Relaxed surfaces of Pd7AgO12 (P2/m)

Miller indices refer to the conventional cell with roughly a = 6.2 Å, b = 3.1 Å, c = 12.6 Å, beta = 109.5°. A slab's termination, or an adsorbate's site, needn't be the most stable one. Unless it was free, the lattice is the bulk crystal's, which may come from another functional.

A (100) slab (2 Ag, 24 O and 14 Pd atoms, net moment 2.1 μB), relaxed in r2SCAN with the first 16 atoms held:
40
Lattice="3.0887 0 0 0 12.4636 0 0 0 24.7368" pbc="T T F"
O 0 10.557 10.686
O 0 4.316 10.835
Pd 1.544 9.343 11.109
Pd 0 0 11.182
Pd 0 6.232 11.182
Pd 1.544 3.121 11.255
O 0 8.147 11.529
O 0 1.906 11.678
O 1.544 9.624 13.059
O 1.544 3.47 13.189
O 0 12.21 13.152
O 0 6.166 13.269
Pd 0 10.4 14.044
Ag 1.544 1.094 14.111
Pd 1.544 7.326 14.111
Pd 0 4.252 14.178
O 1.544 1.497 7.232
O 1.544 7.375 7.246
O 0 10.081 7.481
O 0 4.088 7.554
Pd 0 8.184 8.233
Ag 1.544 11.344 8.233
Pd 0 2.129 8.277
Pd 1.544 5.163 8.314
O 0 0.216 9.114
O 0 6.307 9.137
O 1.544 8.952 9.21
O 1.544 2.858 9.315
O 0 8.445 14.923
O 0 2.418 15.082
O 1.544 11.128 15.104
O 1.544 5.033 15.22
Pd 0 8.296 16.934
Pd 0 2.114 17.022
Pd 1.544 11.381 17.165
O 0 0.191 17.278
Pd 1.544 5.154 17.329
O 0 6.428 17.424
O 0 10.144 17.481
O 0 3.926 17.666

A (001) slab (1 Ag, 12 O and 7 Pd atoms, net moment 0.2 μB), relaxed in r2SCAN with the first 9 atoms held:
20
Lattice="3.0887 0 0 0 6.2538 0 0 0 25.1944" pbc="T T F"
O 1.544 5.489 10.513
Pd 1.544 1.161 10.931
Pd 0 4.295 10.894
O 1.544 3.094 11.281
O 0 1.132 12.217
O 0 4.497 12.902
Pd 0 0 13.829
Ag 1.544 3.127 13.829
O 0 1.757 14.756
O 0 0.236 7.278
Pd 0 2.111 7.97
Pd 1.544 5.327 7.963
O 0 4.084 8.685
O 0 1.225 9.689
O 0 5.181 15.485
O 1.544 3.147 16.319
Pd 0 1.937 16.748
Pd 1.544 5.08 16.794
O 1.544 0.777 17.232
O 0 4.784 17.989

A (11-2) slab (4 Ag, 48 O and 28 Pd atoms, net moment 9 μB), relaxed in r2SCAN:
80
Lattice="6.975 0 0 0.3297 12.2206 0 0 0 24.2474" pbc="T T F"
O 0.447 9.249 7.214
O 3.077 2.93 7.375
O 0.718 4.023 7.42
O 2.891 0.258 7.518
O 4.691 9.674 7.506
O 6.194 6.769 7.689
Ag 1.124 1.763 7.887
Pd 6.012 4.717 8.122
Pd 2.988 10.605 8.108
Pd 6.414 10.607 8.083
Pd 4.23 1.55 8.155
Pd 2.427 4.598 8.204
Pd 0.904 7.719 8.207
Pd 4.496 7.692 8.234
O 5.746 2.738 8.575
O 1.174 11.426 8.7
O 4.2 5.456 8.82
O 2.705 8.612 8.791
O 5.266 0.061 8.955
O 1.654 6.205 9.12
O 1.769 3.826 10.01
O 5.646 9.955 9.959
O 3.24 10.882 10.129
O 6.343 4.87 10.211
O 1.355 1.306 10.259
O 4.82 7.535 10.44
Ag 6.372 2.437 10.704
Pd 1.49 11.601 10.719
Pd 4.969 11.608 10.741
Pd 2.867 2.448 10.833
Pd 1.092 5.478 10.886
Pd 4.604 5.526 10.852
Pd 3.044 8.519 10.851
Pd 6.522 8.543 10.897
O 4.427 3.571 11.328
O 1.289 9.542 11.339
O 6.373 0.05 11.42
O 3.93 1.037 11.646
O 2.841 6.165 11.551
O 0.425 7.087 11.799
O 4.28 10.856 12.449
O 0.446 4.686 12.601
O 1.865 11.779 12.696
O 4.977 5.673 12.827
O 6.924 2.152 12.919
O 3.416 8.401 12.908
Pd 3.283 0.245 13.361
Pd 6.747 0.197 13.396
Pd 1.508 3.275 13.414
Pd 1.661 9.425 13.396
Pd 5.158 9.4 13.35
Ag 4.978 3.286 13.543
Pd 3.216 6.343 13.528
Pd 6.711 6.335 13.506
O 6.86 10.408 13.808
O 5.007 0.853 14.037
O 3.021 4.418 13.989
O 1.465 7.062 14.118
O 2.606 1.897 14.237
O 6.034 7.989 14.288
O 3.051 11.739 15.128
O 6.084 5.662 15.293
O 0.175 0.267 15.427
O 3.531 6.518 15.548
O 2 9.332 15.456
O 5.604 2.985 15.672
Pd 1.949 1.125 16.044
Pd 3.801 10.225 16.041
Pd 7.185 10.251 16.013
Pd 5.339 1.006 16.125
Pd 0.146 4.173 16.092
Pd 1.717 7.339 16.139
Pd 5.267 7.336 16.164
Ag 3.252 3.96 16.36
O 5.486 11.174 16.559
O 1.485 5.465 16.73
O 6.99 8.269 16.741
O 3.657 1.7 16.827
O 1.298 2.793 16.873
O 4.258 8.695 17.033

A (101) slab (3 Ag, 36 O and 21 Pd atoms, net moment 4 μB), relaxed in r2SCAN with the first 23 atoms held:
60
Lattice="3.0887 0 0 0 15.7795 0 0 0 28.2836" pbc="T T F"
O 1.544 1.94 11.735
O 0 7.694 11.829
O 0 12.069 11.827
Pd 0 5.786 12.218
Ag 1.544 13.676 12.218
O 0 3.879 12.606
O 0 15.284 12.608
O 1.544 9.633 12.701
Pd 0 10.719 13.328
Pd 1.544 2.925 13.441
O 1.544 11.813 13.956
O 0 6.5 14.18
O 0 1.954 14.284
Pd 0 0 14.531
Pd 1.544 7.89 14.531
O 0 13.825 14.778
O 0 9.279 14.883
O 1.544 3.967 15.106
Pd 1.544 12.854 15.622
Pd 0 5.061 15.735
O 1.544 6.147 16.362
O 0 0.496 16.455
O 0 11.9 16.456
O 0 14.911 7.317
O 0 7.951 7.383
Ag 1.544 9.325 7.716
O 0 10.707 7.944
O 1.544 5.348 8.104
Pd 1.544 14.012 8.228
Pd 0 0.803 8.266
Pd 0 6.449 8.766
O 0 13.287 9.269
O 1.544 7.474 9.447
O 0 2.387 9.548
Pd 0 11.426 9.846
Pd 1.544 3.718 9.857
O 0 9.532 10.222
O 0 5.056 10.275
O 1.544 15.677 10.276
Pd 1.544 8.607 11.035
Pd 0 0.871 11.118
Ag 1.544 2.061 16.833
Pd 0 10 16.774
O 0 3.675 17.244
O 0 8.112 17.292
O 1.544 13.744 17.406
Pd 0 14.909 18.006
Pd 1.544 7.172 18.154
O 0 10.894 18.559
O 1.544 0.193 18.693
O 0 6.168 18.969
Pd 1.544 12.192 19.002
Pd 0 4.245 19.11
O 0 13.412 19.489
O 1.544 8.308 19.846
O 0 2.514 20.009
Pd 0 9.55 20.185
Pd 1.544 1.358 20.551
O 1.544 10.832 20.579
O 0 0.433 21.324

A (100) slab (2 Ag, 24 O and 14 Pd atoms), relaxed in RPBE with the first 20 atoms held:
40
Lattice="3.1625 0 0 0 12.6868 0 0 0 24.966" pbc="T T F"
O 1.581 1.561 6.014
O 1.581 7.509 6.042
O 0 10.271 6.21
O 0 4.223 6.311
Pd 0 8.358 7.009
Ag 1.581 11.58 6.967
Pd 0 2.2 7.066
Pd 1.581 5.277 7.095
O 0 0.245 7.924
O 0 6.411 7.941
O 1.581 9.16 7.986
O 1.581 2.973 8.109
O 0 10.747 9.535
O 0 4.402 9.704
Pd 1.581 9.504 9.941
Pd 0 0 10.027
Pd 0 6.343 10.027
Pd 1.581 3.183 10.112
O 0 8.285 10.349
O 0 1.94 10.518
O 1.581 9.772 11.946
O 0 12.434 12.045
O 1.581 3.503 12.12
O 0 6.267 12.139
Pd 0 10.583 12.945
Ag 1.581 1.107 12.993
Pd 1.581 7.41 12.972
Pd 0 4.331 13.126
O 0 8.523 13.835
O 1.581 11.311 14.026
O 0 2.442 14.053
O 1.581 5.14 14.17
Pd 0 8.43 15.897
Pd 0 2.142 16.02
Pd 1.581 11.579 16.142
O 0 0.191 16.306
Pd 1.581 5.248 16.313
O 0 6.544 16.44
O 0 10.311 16.444
O 0 3.995 16.656

A (100) slab (2 Ag, 24 O and 14 Pd atoms), relaxed in RPBE with the first 20 atoms held:
40
Lattice="3.1625 0 0 0 12.6868 0 0 0 24.966" pbc="T T F"
O 0 3.986 5.815
O 0 6.532 6.024
O 0 10.31 5.99
O 0 0.183 6.167
Pd 1.581 5.239 6.161
Pd 1.581 11.571 6.319
Pd 0 2.133 6.448
Pd 0 8.429 6.532
O 1.581 5.104 8.306
O 0 2.422 8.419
O 1.581 11.291 8.445
O 0 8.538 8.593
Ag 1.581 1.085 9.44
Pd 0 4.302 9.357
Pd 1.581 7.429 9.44
Pd 0 10.556 9.523
O 0 6.276 10.305
O 1.581 3.494 10.363
O 0 12.408 10.447
O 1.581 9.748 10.518
O 0 1.915 12.01
O 0 8.281 12.081
Pd 1.581 3.18 12.361
Pd 0 6.34 12.389
Pd 1.581 9.489 12.508
Pd 0 12.662 12.511
O 0 4.403 12.709
O 0 10.723 12.933
O 1.581 3.003 14.374
O 0 6.39 14.473
O 1.581 9.13 14.466
O 0 0.223 14.591
Pd 1.581 5.275 15.347
Pd 0 2.21 15.42
Pd 0 8.311 15.429
Ag 1.581 11.538 15.535
O 0 4.243 16.161
O 0 10.208 16.264
O 1.581 7.424 16.38
O 1.581 1.574 16.471

A (100) slab with OH added as an adsorbate (4 Ag, 1 H, 49 O and 28 Pd atoms), relaxed in RPBE with the first 40 atoms held:
82
Lattice="6.325 0 0 0 12.6868 0 0 0 24.966" pbc="T T F"
O 0 3.986 5.815
O 3.162 3.986 5.815
O 0 6.532 6.024
O 3.162 6.532 6.024
O 0 10.31 5.99
O 3.162 10.31 5.99
O 0 0.183 6.167
O 3.162 0.183 6.167
Pd 1.581 5.239 6.161
Pd 4.744 5.239 6.161
Pd 1.581 11.571 6.319
Pd 4.744 11.571 6.319
Pd 0 2.133 6.448
Pd 3.162 2.133 6.448
Pd 0 8.429 6.532
Pd 3.162 8.429 6.532
O 1.581 5.104 8.306
O 4.744 5.104 8.306
O 0 2.422 8.419
O 3.162 2.422 8.419
O 1.581 11.291 8.445
O 4.744 11.291 8.445
O 0 8.538 8.593
O 3.162 8.538 8.593
Ag 1.581 1.085 9.44
Ag 4.744 1.085 9.44
Pd 0 4.302 9.357
Pd 3.162 4.302 9.357
Pd 1.581 7.429 9.44
Pd 4.744 7.429 9.44
Pd 0 10.556 9.523
Pd 3.162 10.556 9.523
O 0 6.276 10.305
O 3.162 6.276 10.305
O 1.581 3.494 10.363
O 4.744 3.494 10.363
O 0 12.408 10.447
O 3.162 12.408 10.447
O 1.581 9.748 10.518
O 4.744 9.748 10.518
O 0 1.935 11.97
O 3.162 1.947 11.958
O 0.001 8.29 12.136
O 3.162 8.304 12.124
Pd 1.582 3.196 12.33
Pd 4.743 3.196 12.33
Pd 0.001 6.323 12.353
Pd 3.162 6.345 12.351
Pd 0 0.004 12.486
Pd 3.162 0.019 12.468
O 0 4.394 12.638
Pd 1.58 9.503 12.58
Pd 4.746 9.502 12.58
O 3.162 4.41 12.653
O 0 10.747 13.013
O 3.163 10.756 13.009
O 3.164 0.386 14.443
O 1.58 3.102 14.371
O 4.745 3.102 14.371
O 0.001 6.223 14.387
O 3.162 6.299 14.39
O 0 0.329 14.486
O 1.567 9.101 14.605
O 4.759 9.097 14.603
Pd 1.583 5.164 15.308
Pd 4.743 5.163 15.307
Pd 0.001 2.205 15.374
Pd 3.163 2.218 15.369
Pd 0.001 8.068 15.479
Pd 3.164 8.095 15.464
Ag 1.623 11.671 15.614
Ag 4.706 11.672 15.631
O 0 4.192 16.213
O 3.163 4.227 16.22
O 1.589 7.049 16.333
O 4.737 7.045 16.331
O 1.587 1.496 16.391
O 4.74 1.495 16.392
O 3.173 9.891 16.543
O 0 9.701 16.79
H 3.159 9.704 17.501
O 6.312 9.394 18.024

A (100) slab with OH added as an adsorbate (4 Ag, 1 H, 49 O and 28 Pd atoms), relaxed in RPBE with the first 40 atoms held:
82
Lattice="6.325 0 0 0 12.6868 0 0 0 24.966" pbc="T T F"
O 1.581 1.561 6.014
O 4.744 1.561 6.014
O 1.581 7.509 6.042
O 4.744 7.509 6.042
O 0 10.271 6.21
O 3.162 10.271 6.21
O 0 4.223 6.311
O 3.162 4.223 6.311
Pd 0 8.358 7.009
Pd 3.162 8.358 7.009
Ag 1.581 11.58 6.967
Ag 4.744 11.58 6.967
Pd 0 2.2 7.066
Pd 3.162 2.2 7.066
Pd 1.581 5.277 7.095
Pd 4.744 5.277 7.095
O 0 0.245 7.924
O 3.162 0.245 7.924
O 0 6.411 7.941
O 3.162 6.411 7.941
O 1.581 9.16 7.986
O 4.744 9.16 7.986
O 1.581 2.973 8.109
O 4.744 2.973 8.109
O 0 10.747 9.535
O 3.162 10.747 9.535
O 0 4.402 9.704
O 3.162 4.402 9.704
Pd 1.581 9.504 9.941
Pd 4.744 9.504 9.941
Pd 0 0 10.027
Pd 3.162 0 10.027
Pd 0 6.343 10.027
Pd 3.162 6.343 10.027
Pd 1.581 3.183 10.112
Pd 4.744 3.183 10.112
O 0 8.285 10.349
O 3.162 8.285 10.349
O 0 1.94 10.518
O 3.162 1.94 10.518
O 1.581 9.778 11.938
O 4.744 9.769 11.939
O 3.179 12.446 12.044
O 6.309 12.446 12.044
O 1.581 3.473 12.147
O 4.744 3.516 12.116
O 0.006 6.263 12.134
O 3.157 6.263 12.134
Pd 3.163 10.588 12.928
Pd 6.324 10.588 12.928
Ag 1.581 1.127 13.035
Ag 4.744 1.114 13.035
Pd 1.581 7.415 12.962
Pd 4.744 7.414 12.957
Pd 3.171 4.328 13.134
Pd 6.317 4.328 13.134
O 0.001 8.538 13.817
O 3.161 8.538 13.817
O 1.581 11.33 14.001
O 4.744 11.315 13.995
O 3.27 2.454 14.101
O 6.218 2.454 14.101
O 4.744 5.195 14.147
O 1.581 5.167 14.152
Pd 3.187 8.52 15.881
Pd 6.3 8.52 15.881
Pd 4.744 11.678 16.046
Pd 0.173 2.229 16.082
Pd 2.989 2.229 16.082
Pd 1.581 11.647 16.067
O 0.024 0.239 16.175
O 3.138 0.239 16.175
Pd 4.744 5.331 16.256
Pd 1.581 5.369 16.27
O 3.179 6.634 16.405
O 6.309 6.634 16.405
O 3.177 10.401 16.406
O 6.311 10.401 16.406
O 0.027 4.117 16.635
O 3.135 4.117 16.635
O 1.581 1.977 17.718
H 1.581 2.829 18.194

A (100) slab with OH added as an adsorbate (4 Ag, 1 H, 49 O and 28 Pd atoms), relaxed in RPBE with the first 40 atoms held:
82
Lattice="6.325 0 0 0 12.6868 0 0 0 24.966" pbc="T T F"
O 1.581 1.561 6.014
O 4.744 1.561 6.014
O 1.581 7.509 6.042
O 4.744 7.509 6.042
O 0 10.271 6.21
O 3.162 10.271 6.21
O 0 4.223 6.311
O 3.162 4.223 6.311
Pd 0 8.358 7.009
Pd 3.162 8.358 7.009
Ag 1.581 11.58 6.967
Ag 4.744 11.58 6.967
Pd 0 2.2 7.066
Pd 3.162 2.2 7.066
Pd 1.581 5.277 7.095
Pd 4.744 5.277 7.095
O 0 0.245 7.924
O 3.162 0.245 7.924
O 0 6.411 7.941
O 3.162 6.411 7.941
O 1.581 9.16 7.986
O 4.744 9.16 7.986
O 1.581 2.973 8.109
O 4.744 2.973 8.109
O 0 10.747 9.535
O 3.162 10.747 9.535
O 0 4.402 9.704
O 3.162 4.402 9.704
Pd 1.581 9.504 9.941
Pd 4.744 9.504 9.941
Pd 0 0 10.027
Pd 3.162 0 10.027
Pd 0 6.343 10.027
Pd 3.162 6.343 10.027
Pd 1.581 3.183 10.112
Pd 4.744 3.183 10.112
O 0 8.285 10.349
O 3.162 8.285 10.349
O 0 1.94 10.518
O 3.162 1.94 10.518
O 1.578 9.764 11.939
O 4.747 9.764 11.939
O 0 12.441 12.043
O 3.162 12.441 12.041
O 1.581 3.507 12.126
O 4.744 3.507 12.126
O 0 6.266 12.137
O 3.162 6.279 12.138
Pd 0 10.584 12.931
Pd 3.162 10.578 12.927
Ag 1.578 1.116 13.039
Ag 4.747 1.116 13.039
Pd 1.581 7.421 12.97
Pd 4.744 7.421 12.97
Pd 0 4.336 13.135
Pd 3.162 4.342 13.124
O 0 8.536 13.831
O 3.162 8.544 13.839
O 1.598 11.314 13.988
O 4.727 11.314 13.988
O 0 2.479 14.076
O 3.162 2.465 14.062
O 1.582 5.181 14.16
O 4.743 5.181 14.16
O 0 0.21 15.648
Pd 0 8.507 15.898
Pd 3.162 8.517 15.922
Pd 3.162 2.21 16.045
Pd 0 2.175 16.08
Pd 1.586 11.656 16.065
Pd 4.739 11.656 16.065
O 3.162 0.254 16.229
Pd 1.58 5.319 16.28
Pd 4.745 5.319 16.28
O 0 6.614 16.421
O 3.162 6.615 16.417
O 0 10.4 16.405
O 3.162 10.406 16.477
O 3.162 4.071 16.637
O 0 4.087 16.656
O 0 1.658 17.989
H 0 2.495 18.489

A (100) slab with O2H added as an adsorbate (4 Ag, 1 H, 50 O and 28 Pd atoms), relaxed in RPBE with the first 40 atoms held:
83
Lattice="6.325 0 0 0 12.6868 0 0 0 24.966" pbc="T T F"
O 1.581 1.561 6.014
O 4.744 1.561 6.014
O 1.581 7.509 6.042
O 4.744 7.509 6.042
O 0 10.271 6.21
O 3.162 10.271 6.21
O 0 4.223 6.311
O 3.162 4.223 6.311
Pd 0 8.358 7.009
Pd 3.162 8.358 7.009
Ag 1.581 11.58 6.967
Ag 4.744 11.58 6.967
Pd 0 2.2 7.066
Pd 3.162 2.2 7.066
Pd 1.581 5.277 7.095
Pd 4.744 5.277 7.095
O 0 0.245 7.924
O 3.162 0.245 7.924
O 0 6.411 7.941
O 3.162 6.411 7.941
O 1.581 9.16 7.986
O 4.744 9.16 7.986
O 1.581 2.973 8.109
O 4.744 2.973 8.109
O 0 10.747 9.535
O 3.162 10.747 9.535
O 0 4.402 9.704
O 3.162 4.402 9.704
Pd 1.581 9.504 9.941
Pd 4.744 9.504 9.941
Pd 0 0 10.027
Pd 3.162 0 10.027
Pd 0 6.343 10.027
Pd 3.162 6.343 10.027
Pd 1.581 3.183 10.112
Pd 4.744 3.183 10.112
O 0 8.285 10.349
O 3.162 8.285 10.349
O 0 1.94 10.518
O 3.162 1.94 10.518
O 1.579 9.762 11.939
O 4.747 9.763 11.94
O 0 12.437 12.038
O 3.164 12.438 12.036
O 1.58 3.511 12.128
O 4.745 3.511 12.128
O 0 6.269 12.137
O 3.163 6.285 12.138
Pd 0 10.585 12.93
Pd 3.163 10.581 12.924
Ag 1.575 1.119 13.035
Ag 4.749 1.119 13.035
Pd 1.582 7.426 12.974
Pd 4.744 7.425 12.975
Pd 0 4.35 13.137
Pd 3.163 4.353 13.125
O 0 8.543 13.837
O 3.163 8.553 13.841
O 1.598 11.318 13.984
O 4.728 11.319 13.984
O 3.163 2.48 14.059
O 6.322 2.498 14.095
O 1.582 5.192 14.159
O 4.744 5.192 14.16
O 6.324 0.225 15.657
Pd 0 8.534 15.906
Pd 3.163 8.55 15.928
Pd 3.164 2.246 16.037
Pd 0.001 2.196 16.073
Pd 1.587 11.678 16.067
Pd 4.735 11.678 16.068
O 3.162 0.285 16.228
Pd 1.589 5.367 16.305
Pd 4.741 5.366 16.306
O 0.002 6.649 16.447
O 3.165 6.655 16.433
O 6.324 10.425 16.41
O 3.161 10.436 16.481
O 3.165 4.106 16.646
O 0.002 4.114 16.689
O 0.013 1.685 18.004
H 0.036 3.543 18.31
O 0.055 2.745 18.924

A (100) slab with O2H added as an adsorbate (4 Ag, 1 H, 50 O and 28 Pd atoms), relaxed in RPBE with the first 40 atoms held:
83
Lattice="6.325 0 0 0 12.6868 0 0 0 24.966" pbc="T T F"
O 1.581 1.561 6.014
O 4.744 1.561 6.014
O 1.581 7.509 6.042
O 4.744 7.509 6.042
O 0 10.271 6.21
O 3.162 10.271 6.21
O 0 4.223 6.311
O 3.162 4.223 6.311
Pd 0 8.358 7.009
Pd 3.162 8.358 7.009
Ag 1.581 11.58 6.967
Ag 4.744 11.58 6.967
Pd 0 2.2 7.066
Pd 3.162 2.2 7.066
Pd 1.581 5.277 7.095
Pd 4.744 5.277 7.095
O 0 0.245 7.924
O 3.162 0.245 7.924
O 0 6.411 7.941
O 3.162 6.411 7.941
O 1.581 9.16 7.986
O 4.744 9.16 7.986
O 1.581 2.973 8.109
O 4.744 2.973 8.109
O 0 10.747 9.535
O 3.162 10.747 9.535
O 0 4.402 9.704
O 3.162 4.402 9.704
Pd 1.581 9.504 9.941
Pd 4.744 9.504 9.941
Pd 0 0 10.027
Pd 3.162 0 10.027
Pd 0 6.343 10.027
Pd 3.162 6.343 10.027
Pd 1.581 3.183 10.112
Pd 4.744 3.183 10.112
O 0 8.285 10.349
O 3.162 8.285 10.349
O 0 1.94 10.518
O 3.162 1.94 10.518
O 1.583 9.761 11.937
O 4.742 9.765 11.936
O 0.011 12.444 12.042
O 3.159 12.438 12.036
O 1.58 3.514 12.125
O 4.746 3.494 12.141
O 3.167 6.275 12.13
O 6.324 6.276 12.134
Pd 0.001 10.581 12.921
Pd 3.161 10.583 12.924
Pd 1.582 7.426 12.962
Pd 4.745 7.426 12.964
Ag 1.595 1.11 13.055
Ag 4.736 1.125 13.061
Pd 0.006 4.343 13.136
Pd 3.159 4.347 13.132
O 0 8.548 13.834
O 3.162 8.545 13.826
O 1.571 11.31 13.978
O 4.754 11.319 13.98
O 0.063 2.463 14.106
O 3.107 2.512 14.089
O 4.745 5.199 14.149
O 1.585 5.209 14.151
O 3.169 0.248 15.642
Pd 3.143 8.55 15.895
Pd 0.02 8.555 15.916
Pd 1.568 11.696 16.045
Pd 4.735 11.678 16.041
Pd 3.278 2.211 16.086
Pd 6.208 2.249 16.082
O 6.296 0.262 16.166
Pd 1.603 5.357 16.264
Pd 4.753 5.386 16.274
O 0.026 6.659 16.408
O 3.163 6.658 16.418
O 3.143 10.44 16.41
O 6.32 10.441 16.459
O 6.32 4.14 16.63
O 3.202 4.129 16.656
O 3.837 1.661 17.963
O 5.238 2.061 18.151
H 5.152 3.01 18.388

A (100) slab with O2H added as an adsorbate (4 Ag, 1 H, 50 O and 28 Pd atoms), relaxed in RPBE with the first 40 atoms held:
83
Lattice="6.325 0 0 0 12.6868 0 0 0 24.966" pbc="T T F"
O 0 3.986 5.815
O 3.162 3.986 5.815
O 0 6.532 6.024
O 3.162 6.532 6.024
O 0 10.31 5.99
O 3.162 10.31 5.99
O 0 0.183 6.167
O 3.162 0.183 6.167
Pd 1.581 5.239 6.161
Pd 4.744 5.239 6.161
Pd 1.581 11.571 6.319
Pd 4.744 11.571 6.319
Pd 0 2.133 6.448
Pd 3.162 2.133 6.448
Pd 0 8.429 6.532
Pd 3.162 8.429 6.532
O 1.581 5.104 8.306
O 4.744 5.104 8.306
O 0 2.422 8.419
O 3.162 2.422 8.419
O 1.581 11.291 8.445
O 4.744 11.291 8.445
O 0 8.538 8.593
O 3.162 8.538 8.593
Ag 1.581 1.085 9.44
Ag 4.744 1.085 9.44
Pd 0 4.302 9.357
Pd 3.162 4.302 9.357
Pd 1.581 7.429 9.44
Pd 4.744 7.429 9.44
Pd 0 10.556 9.523
Pd 3.162 10.556 9.523
O 0 6.276 10.305
O 3.162 6.276 10.305
O 1.581 3.494 10.363
O 4.744 3.494 10.363
O 0 12.408 10.447
O 3.162 12.408 10.447
O 1.581 9.748 10.518
O 4.744 9.748 10.518
O 0.004 1.906 11.995
O 3.163 1.908 11.999
O 3.16 8.277 12.079
O 6.322 8.277 12.079
Pd 1.583 3.169 12.364
Pd 4.749 3.167 12.351
Pd 3.161 6.339 12.4
Pd 6.324 6.34 12.399
Pd 1.579 9.486 12.503
Pd 4.741 9.486 12.504
Pd 3.163 12.655 12.504
Pd 6.322 12.656 12.508
O 0.003 4.397 12.724
O 3.165 4.395 12.729
O 3.16 10.72 12.928
O 6.322 10.72 12.929
O 1.572 2.938 14.372
O 4.755 2.978 14.355
O 3.155 6.423 14.494
O 6.322 6.422 14.495
O 1.576 9.137 14.459
O 4.739 9.138 14.459
O 3.155 0.214 14.599
O 6.32 0.213 14.607
Pd 1.576 5.294 15.347
Pd 3.187 2.218 15.412
Pd 6.283 2.226 15.431
Pd 4.738 5.318 15.365
Pd 3.158 8.344 15.44
Pd 6.32 8.344 15.44
Ag 1.575 11.511 15.486
Ag 4.739 11.538 15.513
O 3.167 4.242 16.132
O 6.31 4.248 16.136
O 3.162 10.234 16.261
O 6.315 10.232 16.263
O 1.577 7.5 16.411
O 4.738 7.504 16.414
O 4.73 1.632 16.526
O 1.612 1.531 16.602
O 1.642 2.113 17.955
H 3.358 1.616 18.56
O 2.456 1.257 18.738

A (100) slab (4 Ag, 48 O and 28 Pd atoms), relaxed in RPBE with the first 40 atoms held:
80
Lattice="6.325 0 0 0 12.6868 0 0 0 24.966" pbc="T T F"
O 1.581 1.561 6.014
O 4.744 1.561 6.014
O 1.581 7.509 6.042
O 4.744 7.509 6.042
O 0 10.271 6.21
O 3.162 10.271 6.21
O 0 4.223 6.311
O 3.162 4.223 6.311
Pd 0 8.358 7.009
Pd 3.162 8.358 7.009
Ag 1.581 11.58 6.967
Ag 4.744 11.58 6.967
Pd 0 2.2 7.066
Pd 3.162 2.2 7.066
Pd 1.581 5.277 7.095
Pd 4.744 5.277 7.095
O 0 0.245 7.924
O 3.162 0.245 7.924
O 0 6.411 7.941
O 3.162 6.411 7.941
O 1.581 9.16 7.986
O 4.744 9.16 7.986
O 1.581 2.973 8.109
O 4.744 2.973 8.109
O 0 10.747 9.535
O 3.162 10.747 9.535
O 0 4.402 9.704
O 3.162 4.402 9.704
Pd 1.581 9.504 9.941
Pd 4.744 9.504 9.941
Pd 0 0 10.027
Pd 3.162 0 10.027
Pd 0 6.343 10.027
Pd 3.162 6.343 10.027
Pd 1.581 3.183 10.112
Pd 4.744 3.183 10.112
O 0 8.285 10.349
O 3.162 8.285 10.349
O 0 1.94 10.518
O 3.162 1.94 10.518
O 1.581 9.772 11.947
O 4.744 9.772 11.947
O 0 12.434 12.044
O 3.162 12.434 12.044
O 1.581 3.504 12.12
O 4.744 3.504 12.12
O 0 6.27 12.137
O 3.162 6.269 12.137
Pd 0 10.584 12.944
Pd 3.162 10.584 12.945
Ag 1.581 1.109 12.996
Ag 4.744 1.109 12.996
Pd 1.581 7.414 12.969
Pd 4.744 7.414 12.969
Pd 0 4.335 13.124
Pd 3.162 4.335 13.124
O 0 8.526 13.834
O 3.162 8.525 13.834
O 1.581 11.314 14.025
O 4.744 11.314 14.025
O 0 2.447 14.052
O 3.162 2.446 14.054
O 1.581 5.147 14.167
O 4.744 5.148 14.167
Pd 0 8.437 15.898
Pd 3.162 8.437 15.898
Pd 0 2.149 16.019
Pd 3.162 2.149 16.02
Pd 1.581 11.587 16.141
Pd 4.744 11.587 16.141
O 0 0.198 16.304
O 3.162 0.198 16.306
Pd 1.581 5.256 16.31
Pd 4.743 5.256 16.31
O 0 6.55 16.439
O 3.162 6.55 16.44
O 0 10.319 16.445
O 3.162 10.319 16.445
O 0 4.002 16.655
O 3.162 4.003 16.655
